Relaxed structures from a DFT study of a Ge vacancy near the interface of SiO2 on Si0.75Ge0.25(001) strained to Si

They can include metastable forms and reference structures, such as a clean host or a free molecule. Learned potentials proposed many of the starting structures, and made any amorphous part.

A periodic cell (Ge19H6O69Si113, charge +2), relaxed in r2SCAN:
207
Lattice="10.8886 0 0 0 10.8886 0 0.5327 0.1803 30.2467" pbc="T T T"
O 2.808 8.208 0.165
O 8.331 2.708 0.267
Si 4.401 4.122 0.621
Si 1.652 7.108 0.586
Si 3.932 9.332 0.615
Si 1.267 1.291 0.694
Si 7.443 7.377 0.748
Si 9.136 9.107 0.723
Si 7.245 1.569 0.758
Si 9.445 3.785 0.834
Si 2.81 5.421 1.851
Si 5.575 8.206 1.94
Si 2.811 0.046 1.967
Si 8.307 5.527 1.972
Si 0.083 8.209 1.967
Si 5.67 2.772 2.057
Si 8.29 10.845 2.099
Si 0.051 2.615 2.186
Si 4.203 1.406 3.32
Si 1.497 4.08 3.319
Si 4.195 6.781 3.253
Si 1.461 9.556 3.334
Si 6.985 4.151 3.394
Si 9.689 6.809 3.372
Si 6.845 9.551 3.405
Si 9.606 1.284 3.51
Si 2.866 2.763 4.723
Si 2.858 8.173 4.665
Si 8.285 8.183 4.724
Si 8.298 2.754 4.792
Ge 0.129 5.414 4.766
Ge 5.518 5.449 4.755
Ge 0.114 10.818 4.849
Ge 5.498 10.912 4.792
Ge 1.505 1.396 6.15
Ge 1.521 6.831 6.134
Si 4.147 9.501 6.141
Ge 6.917 1.405 6.181
Si 4.176 4.08 6.167
Si 9.652 4.06 6.179
Ge 6.929 6.833 6.15
Si 9.599 9.477 6.195
Si 8.287 5.421 7.537
Si 5.527 8.189 7.544
Si 2.835 10.87 7.545
Si 5.533 2.749 7.57
Si 11 2.721 7.573
Si 2.846 5.446 7.567
Si 10.993 8.147 7.553
Si 8.278 10.879 7.567
Si 4.172 1.367 8.889
Si 9.624 1.368 8.926
Si 1.488 4.063 8.915
Si 6.93 4.079 8.913
Si 4.181 6.837 8.925
Si 9.628 6.786 8.891
Si 1.46 9.523 8.894
Si 6.903 9.522 8.909
Si 2.868 2.727 10.291
Si 8.271 2.727 10.314
Ge 5.548 5.438 10.312
Ge 10.963 5.391 10.305
Si 8.28 8.15 10.252
Si 2.831 8.22 10.309
Ge 5.511 10.881 10.307
Ge 10.978 10.856 10.325
Ge 1.522 1.36 11.704
Ge 6.889 1.379 11.726
Si 4.201 4.055 11.704
Si 9.596 4.05 11.734
Ge 1.472 6.811 11.662
Ge 6.936 6.84 11.722
Si 9.576 9.472 11.67
Si 4.142 9.567 11.74
Si 2.891 5.465 13.046
Si 10.921 8.11 13.048
Si 10.996 2.694 13.062
Si 8.24 5.401 13.142
Si 5.525 8.205 13.09
Si 8.208 10.79 13.055
Si 5.534 2.751 13.168
Si 2.872 10.942 13.21
Si 9.62 1.245 14.298
Si 1.509 4.095 14.333
Si 1.436 9.427 14.346
Si 4.311 6.741 14.415
Si 9.535 6.829 14.476
Si 6.836 9.523 14.515
Si 4.198 1.484 14.641
Si 6.905 4.076 14.572
Si 8.358 2.586 15.746
Ge 10.949 5.348 15.733
Si 2.937 8.147 15.686
Si 10.921 10.723 15.667
Si 3.057 3.211 15.889
Si 8.119 8.086 15.89
Ge 5.56 10.955 16.012
O 4.016 4.517 16.191
O 1.081 0.878 16.385
Si 5.614 4.978 16.407
Si 1.457 6.824 16.858
Si 10.053 3.587 17.012
Si 9.383 9.639 17.114
Si 3.965 9.594 17.175
Si 7.341 1.117 17.288
O 2.363 2.819 17.342
Si 0.899 2.081 17.463
Ge 6.767 6.903 17.54
O 5.946 3.898 17.611
O 8.392 10.815 17.661
H 2.959 10.448 17.863
H 9.64 4.036 18.349
O 1.077 7.207 18.365
O 10.023 8.945 18.448
O 7.067 1.885 18.703
Si 5.34 8.471 18.654
O 0.484 1.358 18.84
Si 6.557 3.4 19.014
Si 10.643 7.672 19.229
O 9.604 6.432 19.253
O 6.021 9.758 19.431
O 7.749 4.412 19.467
Si 8.034 6.02 19.498
O 4.674 7.513 19.804
O 5.45 3.359 20.17
Si 10.929 1.277 20.399
O 9.325 1.122 20.649
O 4.742 0.877 20.745
O 11.169 8.147 20.665
Si 5.655 10.442 20.873
O 0.517 2.661 21.044
O 7.726 6.513 21.016
O 0.726 10.809 20.989
Si 4.644 2.426 21.223
O 3.112 2.882 21.211
Si 4.502 7.749 21.411
O 1.576 5.001 21.644
Si 10.977 9.454 21.62
O 7.04 10.869 21.559
O 4.831 9.313 21.708
Si 8.608 0.198 21.79
O 2.99 7.327 21.775
O 9.373 9.656 21.775
Si 1.71 3.378 21.855
O 5.497 6.815 22.264
Si 6.99 6.234 22.445
Si 2.307 6.101 22.583
O 5.305 2.607 22.689
O 6.979 4.65 22.796
O 0.786 9.182 23.036
O 8.807 0.873 23.237
O 3.471 5.266 23.334
O 1.505 2.902 23.376
Si 6.216 3.512 23.676
O 1.325 6.701 23.708
O 7.675 7.037 23.664
H 1.984 3.317 24.101
Si 0.658 8.082 24.213
O 7.217 2.537 24.482
O 10.011 7.774 24.512
Si 8.109 1.199 24.652
O 5.32 4.259 24.802
Si 3.949 5.102 24.86
Si 8.581 7.255 24.984
O 7.198 10.816 25.128
O 2.76 4.231 25.549
O 1.355 8.642 25.538
O 4.138 6.544 25.55
O 9.306 1.489 25.7
O 8.711 5.835 25.77
O 5.453 8.847 25.937
O 7.979 8.399 25.967
Si 6.891 9.586 26.147
H 2.853 10.608 26.115
O 0.755 2.712 26.376
Si 4.575 7.665 26.637
Si 2.167 9.442 26.679
Si 10.149 2.25 26.837
Si 2.029 3.587 26.837
O 9.359 3.62 27.226
Si 8.964 5.196 27.233
O 3.266 8.381 27.272
O 3.103 2.635 27.578
O 5.268 4.192 27.646
O 6.917 10.222 27.646
O 1.624 4.799 27.819
O 5.432 6.871 27.775
O 1.131 9.957 27.822
O 10.17 6.045 27.943
O 5.372 1.486 27.972
O 10.339 1.179 28.055
O 7.605 5.352 28.091
Si 4.556 2.852 28.237
Si 6.022 5.47 28.33
Si 6.144 0.264 28.708
Si 0.575 5.548 28.781
Si 11.017 10.781 28.78
O 9.906 9.758 29.401
O 1.374 6.755 29.51
O 5.091 10.228 29.535
H 7.689 7.319 29.563
O 7.21 0.95 29.712
O 4.408 3.139 29.834
O 10.924 4.481 29.868
O 5.756 5.388 29.943
H 2.339 2.421 29.967
O 0.909 0.38 30.114

A periodic cell (Ge19H6O69Si113, charge +1, net moment 1 μB), relaxed in r2SCAN:
207
Lattice="10.8886 0 0 0 10.8886 0 0.5327 0.1803 30.2467" pbc="T T T"
O 2.813 8.16 0.167
O 8.332 2.669 0.257
Si 4.375 4.103 0.645
Si 1.657 7.067 0.613
Si 3.926 9.29 0.638
Si 1.264 1.242 0.711
Si 9.13 9.072 0.728
Si 7.237 1.542 0.77
Si 9.448 3.738 0.839
Si 7.444 7.339 0.753
Si 2.798 5.383 1.874
Si 5.573 8.159 1.942
Si 5.659 2.735 2.047
Si 8.31 5.48 1.96
Si 0.077 8.165 1.962
Si 2.8 10.88 1.978
Si 8.275 10.807 2.089
Si 0.04 2.563 2.19
Si 4.201 1.354 3.32
Si 1.492 4.021 3.331
Si 4.201 6.729 3.272
Si 6.988 4.099 3.392
Si 9.689 6.756 3.37
Si 1.454 9.498 3.35
Si 6.845 9.499 3.407
Si 9.604 1.22 3.518
Si 2.863 2.699 4.713
Si 2.856 8.114 4.659
Si 8.284 8.126 4.709
Si 8.294 2.693 4.774
Ge 0.12 5.355 4.761
Ge 5.522 5.379 4.752
Ge 0.106 10.757 4.848
Ge 5.491 10.851 4.783
Ge 1.523 6.765 6.131
Ge 6.939 6.766 6.144
Si 4.145 9.434 6.14
Ge 1.512 1.326 6.15
Ge 6.918 1.34 6.171
Si 4.177 4.001 6.166
Si 9.647 3.991 6.174
Si 9.597 9.404 6.196
Si 11 2.651 7.55
Si 2.847 5.367 7.544
Si 8.289 5.35 7.524
Si 5.529 8.109 7.52
Si 10.989 8.073 7.538
Si 2.83 10.797 7.534
Si 8.27 10.805 7.545
Si 5.529 2.665 7.557
Si 4.182 1.27 8.892
Si 9.623 1.291 8.902
Si 1.494 3.982 8.9
Si 6.923 4.003 8.893
Si 4.186 6.748 8.906
Si 9.645 6.698 8.891
Si 1.466 9.434 8.889
Si 6.904 9.432 8.89
Si 8.284 8.064 10.225
Si 2.874 2.649 10.265
Si 8.265 2.648 10.269
Ge 10.986 5.308 10.295
Ge 5.546 5.352 10.291
Si 2.832 8.109 10.278
Ge 5.501 10.754 10.29
Ge 10.972 10.775 10.286
Si 9.588 9.379 11.643
Ge 1.525 1.27 11.664
Ge 6.888 1.273 11.665
Si 4.201 3.974 11.696
Si 9.593 3.967 11.692
Ge 1.515 6.702 11.686
Ge 6.942 6.753 11.704
Si 4.152 9.404 11.741
Si 10.988 2.609 12.993
Si 10.933 8.019 13.019
Si 8.212 10.704 12.992
Si 5.515 2.611 13.09
Si 8.257 5.324 13.1
Si 2.924 5.361 13.095
Si 5.54 8.071 13.115
Si 2.839 10.789 13.134
Si 9.648 1.136 14.224
Si 1.466 3.988 14.311
Si 6.942 3.915 14.45
Si 1.42 9.323 14.359
Si 4.154 1.306 14.531
Si 9.557 6.754 14.459
Si 6.844 9.465 14.471
Si 4.369 6.623 14.562
Si 8.412 2.515 15.615
Si 10.915 10.665 15.643
Ge 10.979 5.3 15.75
Si 2.947 8.091 15.712
Si 2.951 2.93 15.79
Si 8.204 8.127 15.837
Ge 5.562 10.895 15.949
Si 5.458 4.898 15.987
O 4.042 4.098 16.055
O 1.056 0.834 16.365
Si 1.475 6.788 16.883
Si 10.018 3.539 16.973
Si 9.361 9.715 17.13
Si 7.31 1.176 17.159
Si 3.982 9.567 17.17
O 2.331 2.708 17.317
Si 0.847 2.027 17.448
O 6.002 4.571 17.521
Ge 7.041 7.237 17.71
O 8.352 10.899 17.677
H 2.982 10.452 17.826
H 9.505 3.958 18.287
O 6.911 2.186 18.39
O 1.095 7.292 18.359
O 9.975 8.982 18.46
Si 5.422 8.62 18.7
O 0.425 1.319 18.833
Si 6.49 3.704 18.814
Si 10.687 7.758 19.246
O 9.727 6.46 19.372
O 5.987 9.983 19.43
O 7.726 4.56 19.452
Si 8.132 6.139 19.57
O 5.347 3.56 19.936
O 4.851 7.639 19.886
Si 10.899 1.409 20.398
O 11.232 8.314 20.649
O 4.709 1.075 20.679
O 9.295 1.301 20.676
O 0.524 2.843 20.901
Si 5.619 10.65 20.868
Si 4.637 2.646 21.078
O 3.103 3.084 21.146
O 7.799 6.607 21.085
O 0.681 10.982 21.087
Si 4.601 7.915 21.474
O 6.998 0.203 21.56
O 1.585 5.187 21.594
Si 10.922 9.586 21.614
O 9.304 9.763 21.643
O 4.831 9.509 21.723
Si 8.578 0.324 21.773
Si 1.687 3.556 21.764
O 3.089 7.457 21.792
O 5.611 7.049 22.389
O 5.367 2.838 22.506
Si 7.084 6.391 22.528
Si 2.349 6.242 22.562
O 7.028 4.818 22.904
O 0.623 9.296 23.068
O 8.827 0.873 23.263
O 1.428 3.047 23.267
O 3.474 5.357 23.317
Si 6.224 3.61 23.636
O 1.36 6.851 23.671
O 7.875 7.174 23.692
H 1.896 3.42 24.022
Si 0.712 8.21 24.255
O 7.174 2.55 24.396
Si 8.069 1.222 24.645
O 5.27 4.252 24.778
Si 3.915 5.119 24.849
O 10.157 7.823 24.808
Si 8.669 7.325 25.093
O 7.152 10.841 25.118
O 1.584 8.85 25.428
O 2.706 4.239 25.493
O 4.114 6.536 25.584
O 9.235 1.527 25.718
O 8.698 5.876 25.832
O 5.457 8.824 25.924
O 7.999 8.466 26.025
Si 6.867 9.614 26.156
O 0.73 2.692 26.339
H 2.998 10.721 26.363
Si 4.581 7.658 26.658
Si 2.252 9.516 26.737
Si 10.13 2.248 26.845
Si 1.993 3.59 26.797
O 9.373 3.632 27.244
Si 8.955 5.201 27.285
O 3.288 8.385 27.312
O 3.078 2.659 27.542
O 5.246 4.193 27.646
O 6.866 10.252 27.643
O 1.569 4.804 27.764
O 5.451 6.865 27.781
O 1.099 9.927 27.802
O 10.333 1.157 28.037
O 5.316 1.483 27.992
O 10.142 6.051 28.014
O 7.587 5.311 28.125
Si 4.517 2.861 28.242
Si 6.005 5.455 28.357
Si 6.1 0.269 28.733
Si 0.568 5.519 28.805
Si 10.999 10.755 28.78
O 9.891 9.733 29.397
O 1.396 6.702 29.525
H 7.687 7.292 29.567
O 5.069 10.21 29.553
O 7.186 0.948 29.709
O 4.356 3.153 29.829
O 10.943 4.417 29.865
H 2.347 2.365 29.984
O 5.725 5.375 29.959
O 0.905 0.349 30.1

A periodic cell (Ge19H6O69Si113, charge -1, net moment 1 μB), relaxed in r2SCAN:
207
Lattice="10.8886 0 0 0 10.8886 0 0.5327 0.1803 30.2467" pbc="T T T"
O 2.816 8.198 0.158
O 8.33 2.705 0.259
Si 4.401 4.123 0.645
Si 1.661 7.102 0.613
Si 3.935 9.323 0.638
Si 1.277 1.293 0.722
Si 7.247 1.567 0.779
Si 7.455 7.38 0.77
Si 9.147 9.108 0.75
Si 9.44 3.778 0.854
Si 2.812 5.414 1.863
Si 2.814 0.035 1.981
Si 8.316 5.522 1.981
Si 0.094 8.2 1.979
Si 5.579 8.202 1.953
Si 5.675 2.769 2.063
Si 8.288 10.846 2.106
Si 0.041 2.606 2.199
Si 4.208 1.398 3.337
Si 1.499 4.067 3.336
Si 4.205 6.771 3.277
Si 6.993 4.143 3.414
Si 9.697 6.801 3.39
Si 1.466 9.546 3.362
Si 6.851 9.545 3.423
Si 9.609 1.268 3.538
Si 2.871 2.752 4.728
Si 2.866 8.162 4.674
Si 8.291 8.177 4.729
Si 8.303 2.744 4.798
Ge 0.134 5.404 4.778
Ge 5.527 5.434 4.767
Ge 5.502 10.902 4.804
Ge 0.119 10.81 4.864
Ge 1.52 1.385 6.171
Ge 6.924 1.397 6.199
Si 9.657 4.046 6.197
Si 4.18 4.064 6.185
Ge 1.53 6.823 6.153
Ge 6.942 6.824 6.166
Si 4.152 9.487 6.16
Si 9.604 9.461 6.214
Si 8.297 5.41 7.545
Si 5.537 8.174 7.549
Si 5.537 2.735 7.578
Si 11.011 2.712 7.577
Si 2.854 5.433 7.57
Si 10.995 8.135 7.561
Si 2.842 10.858 7.555
Si 8.283 10.866 7.571
Si 4.187 1.347 8.91
Si 9.635 1.352 8.934
Si 1.5 4.051 8.929
Si 6.935 4.067 8.924
Si 4.192 6.816 8.938
Si 9.645 6.763 8.913
Si 1.472 9.501 8.911
Si 6.912 9.504 8.922
Si 2.882 2.719 10.295
Si 8.283 2.715 10.305
Ge 5.557 5.421 10.321
Ge 10.986 5.379 10.321
Si 8.285 8.127 10.255
Si 2.838 8.191 10.307
Ge 10.986 10.841 10.323
Ge 5.519 10.856 10.314
Ge 1.532 1.352 11.704
Ge 6.901 1.366 11.723
Si 4.209 4.045 11.729
Si 9.603 4.036 11.736
Ge 1.513 6.777 11.705
Ge 6.941 6.823 11.742
Si 9.592 9.443 11.672
Si 4.162 9.52 11.751
Si 10.935 8.091 13.046
Si 8.222 10.77 13.032
Si 11.005 2.686 13.052
Si 8.263 5.393 13.141
Si 2.937 5.454 13.1
Si 5.507 8.157 13.111
Si 5.556 2.733 13.162
Si 2.861 10.895 13.177
Si 9.649 1.204 14.283
Si 1.498 4.083 14.346
Si 1.47 9.379 14.361
Si 4.404 6.672 14.549
Si 9.58 6.79 14.492
Si 6.853 9.497 14.486
Si 4.199 1.426 14.593
Si 6.947 4.05 14.572
Si 10.941 10.682 15.64
Si 8.401 2.569 15.698
Si 2.884 8.057 15.696
Si 3.05 3.124 15.84
Ge 11.046 5.418 15.785
Si 8.158 8.091 15.858
Ge 5.575 10.924 15.976
O 4.043 4.379 16.095
Si 5.577 5.058 16.246
O 1.084 0.837 16.387
Si 10.089 3.6 16.949
Si 1.767 6.56 17.095
Si 3.969 9.542 17.115
Si 9.395 9.642 17.095
Si 7.356 1.126 17.222
O 2.393 2.748 17.323
Si 0.902 2.07 17.423
Ge 6.803 6.909 17.496
O 5.936 4.038 17.565
O 8.403 10.829 17.65
H 3.022 10.426 17.852
H 9.635 3.976 18.3
O 1.119 7.235 18.444
O 10.005 8.956 18.456
O 7.036 1.936 18.616
Si 5.377 8.471 18.595
O 0.488 1.374 18.831
Si 6.543 3.462 18.917
Si 10.663 7.678 19.205
O 9.631 6.429 19.268
O 6.028 9.772 19.41
O 7.743 4.432 19.46
Si 8.047 6.042 19.451
O 4.731 7.525 19.792
O 5.447 3.381 20.107
Si 10.917 1.304 20.367
O 9.312 1.165 20.637
O 4.725 0.897 20.716
O 11.124 8.165 20.681
Si 5.648 10.466 20.825
O 0.512 2.677 21.043
O 7.74 6.521 21.001
O 0.694 10.838 20.992
Si 4.655 2.456 21.158
O 3.118 2.912 21.194
Si 4.535 7.773 21.378
O 7.016 10.924 21.543
O 1.581 5.025 21.627
Si 10.938 9.478 21.599
O 4.839 9.342 21.692
Si 8.585 0.241 21.764
Si 1.713 3.4 21.826
O 3.02 7.349 21.754
O 9.337 9.696 21.777
O 5.517 6.855 22.277
Si 7.011 6.26 22.418
Si 2.315 6.134 22.546
O 5.314 2.639 22.636
O 6.986 4.681 22.809
O 0.742 9.227 23.032
O 8.784 0.909 23.222
O 3.461 5.295 23.326
O 1.515 2.935 23.358
Si 6.205 3.53 23.646
O 1.327 6.74 23.667
O 7.712 7.05 23.65
H 1.991 3.366 24.074
Si 0.665 8.115 24.192
O 7.187 2.55 24.477
Si 8.093 1.22 24.638
O 10.037 7.786 24.562
O 5.295 4.256 24.781
Si 3.938 5.117 24.846
Si 8.591 7.267 24.983
O 7.195 10.83 25.129
O 2.745 4.257 25.546
O 4.144 6.553 25.547
O 1.405 8.673 25.498
O 9.296 1.515 25.682
O 8.712 5.849 25.778
O 5.452 8.855 25.943
O 7.974 8.412 25.96
Si 6.889 9.6 26.15
H 2.881 10.624 26.155
O 0.756 2.716 26.375
Si 4.579 7.667 26.641
Si 2.176 9.45 26.681
Si 10.146 2.254 26.831
Si 2.028 3.598 26.836
O 9.362 3.627 27.218
Si 8.97 5.205 27.241
O 3.266 8.378 27.273
O 3.113 2.648 27.561
O 5.282 4.19 27.64
O 6.914 10.233 27.647
O 1.618 4.801 27.822
O 5.438 6.868 27.77
O 1.11 9.949 27.798
O 10.178 6.047 27.948
O 10.331 1.167 28.03
O 5.362 1.48 27.976
O 7.608 5.355 28.09
Si 4.561 2.856 28.243
Si 6.025 5.468 28.342
Si 6.141 0.265 28.728
Si 0.576 5.544 28.805
Si 11.018 10.782 28.782
O 9.918 9.765 29.416
O 1.381 6.746 29.524
O 5.094 10.219 29.541
H 7.705 7.329 29.581
O 7.211 0.959 29.711
O 4.413 3.15 29.829
O 10.916 4.465 29.866
O 5.754 5.386 29.944
H 2.361 2.438 30.015
O 0.945 0.404 30.074

A periodic cell (Ge19H6O69Si113, charge -2), relaxed in r2SCAN:
207
Lattice="10.8886 0 0 0 10.8886 0 0.5327 0.1803 30.2467" pbc="T T T"
O 2.812 8.192 0.151
O 8.326 2.699 0.253
Si 4.394 4.122 0.639
Si 1.657 7.098 0.611
Si 3.931 9.318 0.635
Si 1.271 1.29 0.718
Si 9.143 9.104 0.746
Si 7.241 1.563 0.776
Si 7.451 7.376 0.767
Si 9.433 3.772 0.854
Si 2.807 5.409 1.861
Si 2.808 0.029 1.975
Si 8.309 5.516 1.98
Si 0.089 8.195 1.975
Si 5.575 8.197 1.95
Si 5.667 2.765 2.056
Si 8.282 10.841 2.103
Si 10.924 2.599 2.196
Si 4.203 1.391 3.332
Si 1.495 4.06 3.334
Si 4.201 6.764 3.276
Si 6.987 4.136 3.411
Si 9.693 6.794 3.388
Si 1.462 9.539 3.359
Si 6.847 9.538 3.421
Si 9.604 1.262 3.536
Si 2.867 2.743 4.726
Si 2.861 8.155 4.672
Si 8.288 8.169 4.727
Si 8.298 2.737 4.796
Ge 0.131 5.398 4.778
Ge 5.522 5.426 4.767
Ge 5.498 10.896 4.802
Ge 0.115 10.802 4.863
Ge 1.518 1.375 6.171
Ge 6.921 1.389 6.199
Si 9.654 4.037 6.196
Si 4.177 4.052 6.184
Ge 1.527 6.817 6.154
Ge 6.94 6.816 6.166
Si 4.148 9.478 6.158
Si 9.601 9.452 6.214
Si 8.295 5.4 7.546
Si 5.532 8.164 7.549
Si 5.533 2.725 7.581
Si 11.008 2.703 7.577
Si 2.852 5.422 7.568
Si 10.991 8.126 7.564
Si 2.838 10.846 7.555
Si 8.279 10.855 7.572
Si 4.184 1.334 8.912
Si 9.634 1.34 8.934
Si 1.499 4.043 8.927
Si 6.933 4.058 8.925
Si 4.191 6.801 8.936
Si 9.642 6.752 8.917
Si 1.47 9.489 8.916
Si 6.908 9.493 8.922
Si 2.88 2.709 10.294
Si 8.283 2.705 10.305
Ge 5.559 5.412 10.327
Ge 10.989 5.369 10.324
Si 8.278 8.115 10.259
Si 2.835 8.169 10.306
Ge 5.513 10.84 10.319
Ge 10.985 10.834 10.327
Ge 1.533 1.347 11.708
Ge 6.9 1.354 11.722
Si 4.211 4.029 11.732
Si 9.605 4.025 11.738
Ge 1.514 6.763 11.719
Si 9.591 9.428 11.672
Ge 6.942 6.809 11.757
Si 4.159 9.49 11.752
Si 8.219 10.757 13.029
Si 11.008 2.683 13.061
Si 2.938 5.428 13.11
Si 5.497 8.132 13.131
Si 10.929 8.081 13.054
Si 5.56 2.718 13.168
Si 8.284 5.39 13.151
Si 2.846 10.857 13.164
Si 9.644 1.193 14.278
Si 1.482 4.085 14.368
Si 1.478 9.348 14.372
Si 9.619 6.755 14.519
Si 6.855 9.482 14.488
Si 4.193 1.376 14.562
Si 6.964 4.044 14.57
Si 4.367 6.67 14.576
Si 10.938 10.665 15.628
Si 8.428 2.578 15.701
Si 2.783 7.961 15.748
Si 3.052 3.065 15.8
Si 8.178 8.081 15.847
Ge 0.282 5.505 15.859
O 4.108 4.268 15.984
Ge 5.565 10.898 15.975
Si 5.569 5.057 16.224
O 1.071 0.83 16.368
Si 10.136 3.64 16.917
Si 3.938 9.489 17.072
Si 9.393 9.64 17.096
Si 7.352 1.13 17.199
O 2.432 2.69 17.299
Si 0.915 2.071 17.398
Si 2.006 6.377 17.368
Ge 6.809 6.911 17.478
O 5.903 4.08 17.584
O 8.394 10.831 17.641
H 3.031 10.396 17.837
H 9.662 3.957 18.282
O 1.137 7.272 18.494
O 9.986 8.965 18.472
O 7.016 1.946 18.591
Si 5.364 8.464 18.568
O 0.497 1.373 18.812
Si 6.539 3.475 18.905
Si 10.672 7.687 19.205
O 9.634 6.435 19.276
O 7.75 4.432 19.449
Si 8.053 6.045 19.43
O 5.996 9.786 19.382
O 4.765 7.522 19.8
O 5.464 3.386 20.121
Si 10.914 1.318 20.34
O 9.307 1.192 20.616
O 4.697 0.907 20.715
O 11.081 8.178 20.708
Si 5.632 10.48 20.795
O 0.51 2.693 21.018
O 7.728 6.514 20.99
O 0.676 10.858 20.994
Si 4.651 2.466 21.153
O 3.119 2.938 21.199
Si 4.551 7.786 21.373
O 7 10.96 21.502
O 1.573 5.048 21.604
Si 10.91 9.502 21.599
Si 8.565 0.279 21.737
O 3.029 7.373 21.748
O 4.85 9.356 21.689
Si 1.703 3.423 21.801
O 9.312 9.735 21.792
O 5.519 6.872 22.299
Si 7.012 6.265 22.407
Si 2.307 6.158 22.519
O 5.305 2.641 22.641
O 6.978 4.689 22.822
O 0.71 9.263 23.043
O 8.744 0.962 23.196
O 1.485 2.968 23.338
O 3.441 5.313 23.316
Si 6.188 3.54 23.647
O 1.313 6.764 23.639
O 7.737 7.053 23.635
H 1.968 3.4 24.049
Si 0.663 8.134 24.183
O 7.158 2.565 24.505
Si 8.074 1.238 24.625
O 10.049 7.794 24.601
O 5.271 4.269 24.777
Si 3.917 5.132 24.833
Si 8.593 7.271 24.977
O 7.191 10.835 25.117
O 2.724 4.274 25.538
O 4.123 6.564 25.544
O 1.433 8.681 25.481
O 9.287 1.52 25.665
O 8.703 5.852 25.776
O 5.443 8.861 25.934
O 7.962 8.413 25.951
Si 6.882 9.605 26.137
H 2.885 10.637 26.17
O 0.75 2.713 26.368
Si 4.573 7.673 26.635
Si 2.179 9.456 26.678
Si 10.138 2.252 26.818
Si 2.02 3.6 26.825
O 9.357 3.627 27.21
Si 8.965 5.205 27.236
O 3.268 8.388 27.279
O 3.113 2.651 27.541
O 5.283 4.189 27.632
O 6.907 10.237 27.635
O 1.611 4.793 27.824
O 5.438 6.867 27.757
O 1.098 9.945 27.785
O 10.175 6.044 27.942
O 10.319 1.161 28.014
O 5.354 1.478 27.972
O 7.605 5.352 28.089
Si 4.556 2.857 28.233
Si 6.021 5.468 28.335
Si 6.135 0.263 28.723
Si 0.57 5.54 28.804
Si 11.009 10.78 28.772
O 9.912 9.764 29.41
O 1.377 6.742 29.519
O 5.091 10.213 29.535
H 7.702 7.326 29.577
O 7.207 0.957 29.703
O 4.403 3.154 29.817
O 10.905 4.462 29.862
O 5.744 5.387 29.935
H 2.357 2.437 30.012
O 0.942 0.408 30.056
